Relaxed surfaces of BaPt5 (P6/mmm)

Miller indices refer to the conventional cell with roughly a = 5.6 Å, c = 4.3 Å. A slab's termination, or an adsorbate's site, needn't be the most stable one. Unless it was free, the lattice is the bulk crystal's, which may come from another functional.

A (0001) slab (2 Ba and 10 Pt atoms), relaxed in r2SCAN with the first 6 atoms held:
12
Lattice="5.5715 0 0 -2.7858 4.8251 0 0 0 22.2849" pbc="T T F"
Pt 2.786 0 10.062
Pt -1.393 2.413 10.062
Pt 1.393 2.413 10.062
Ba 0 0 12.223
Pt 2.786 1.608 12.223
Pt 0 3.217 12.223
Ba 0 0 7.748
Pt 2.786 1.608 7.917
Pt 0 3.217 7.917
Pt 2.786 0 14.328
Pt -1.393 2.413 14.328
Pt 1.393 2.413 14.328

A (0001) slab (2 Ba and 10 Pt atoms), relaxed in r2SCAN with the first 6 atoms held:
12
Lattice="5.5715 0 0 -2.7858 4.8251 0 0 0 22.2849" pbc="T T F"
Ba 0 0 6.498
Pt 2.786 1.608 6.667
Pt 0 3.217 6.667
Pt 2.786 0 8.812
Pt -1.393 2.413 8.812
Pt 1.393 2.413 8.812
Pt 2.786 1.608 10.9
Pt 0 3.217 10.9
Ba 0 0 11.092
Pt 2.786 0 13.025
Pt -1.393 2.413 13.025
Pt 1.393 2.413 13.025

A (0001) slab (2 Ba and 10 Pt atoms), relaxed in r2SCAN with the first 6 atoms held:
12
Lattice="5.5715 0 0 -2.7858 4.8251 0 0 0 22.2849" pbc="T T F"
Pt 2.786 0 6.707
Pt -1.393 2.413 6.707
Pt 1.393 2.413 6.707
Ba 0 0 8.812
Pt 2.786 1.608 8.812
Pt 0 3.217 8.812
Pt 2.786 0 10.914
Pt -1.393 2.413 10.914
Pt 1.393 2.413 10.914
Pt 2.786 1.608 13.064
Pt 0 3.217 13.064
Ba 0 0 13.24

A (0001) slab with CO added as an adsorbate (6 Ba, 1 C, 1 O and 30 Pt atoms), relaxed in r2SCAN with the first 18 atoms held:
38
Lattice="0 9.6502 0 -8.3573 4.8251 0 0 0 22.2849" pbc="T T F"
Pt -4.179 2.413 6.707
Pt -1.393 2.413 6.707
Pt -5.572 4.825 6.707
Pt 0 4.825 6.707
Pt -6.964 7.238 6.707
Pt -4.179 7.238 6.707
Pt -1.393 7.238 6.707
Pt -2.786 9.65 6.707
Pt -6.964 12.063 6.707
Ba 0 0 8.812
Pt -2.786 1.608 8.812
Pt -5.572 3.217 8.812
Pt 0 3.217 8.812
Ba -2.786 4.825 8.812
Pt -5.572 6.433 8.812
Pt 0 6.433 8.812
Pt -2.786 8.042 8.812
Ba -5.572 9.65 8.812
Pt -4.166 2.437 10.9
Pt -5.6 4.824 10.901
Pt -1.406 7.216 10.902
Pt -4.19 7.259 10.899
Pt -2.76 9.65 10.901
Pt -6.95 12.039 10.901
Pt -1.366 2.426 10.951
Pt -0.001 4.792 10.95
Pt -6.991 7.253 10.951
Pt -5.482 6.386 13.042
Pt -2.875 11.21 13.042
Pt -8.354 11.351 13.042
Pt -5.569 3.215 13.07
Pt -2.792 8.042 13.07
Ba -0.001 0.005 13.183
Ba -2.781 4.822 13.189
Ba -5.577 9.647 13.191
Pt 0 3.221 13.253
C -0.002 3.195 15.08
O -0.005 3.174 16.239

A (0001) slab with CO added as an adsorbate (6 Ba, 1 C, 1 O and 30 Pt atoms), relaxed in r2SCAN with the first 18 atoms held:
38
Lattice="0 9.6502 0 -8.3573 4.8251 0 0 0 22.2849" pbc="T T F"
Pt -4.179 2.413 6.707
Pt -1.393 2.413 6.707
Pt -5.572 4.825 6.707
Pt 0 4.825 6.707
Pt -6.964 7.238 6.707
Pt -4.179 7.238 6.707
Pt -1.393 7.238 6.707
Pt -2.786 9.65 6.707
Pt -6.964 12.063 6.707
Ba 0 0 8.812
Pt -2.786 1.608 8.812
Pt -5.572 3.217 8.812
Pt 0 3.217 8.812
Ba -2.786 4.825 8.812
Pt -5.572 6.433 8.812
Pt 0 6.433 8.812
Pt -2.786 8.042 8.812
Ba -5.572 9.65 8.812
Pt -4.17 2.428 10.896
Pt -1.427 2.408 10.94
Pt -5.559 4.793 10.94
Pt 0 4.841 10.926
Pt -6.968 7.231 10.923
Pt -4.165 7.245 10.926
Pt -2.782 9.68 10.872
Pt -6.94 12.081 10.872
Pt -1.387 7.247 10.956
Pt -0.084 3.214 13.057
Pt -5.532 6.36 13.057
Pt -2.799 8.281 13.074
Pt -8.143 11.367 13.074
Ba -8.333 4.866 13.244
Ba -2.7 4.973 13.205
Pt -2.984 11.132 13.17
Pt -5.582 12.632 13.17
Ba -5.694 9.439 13.359
C -4.061 2.616 14.395
O -3.74 3.172 15.412
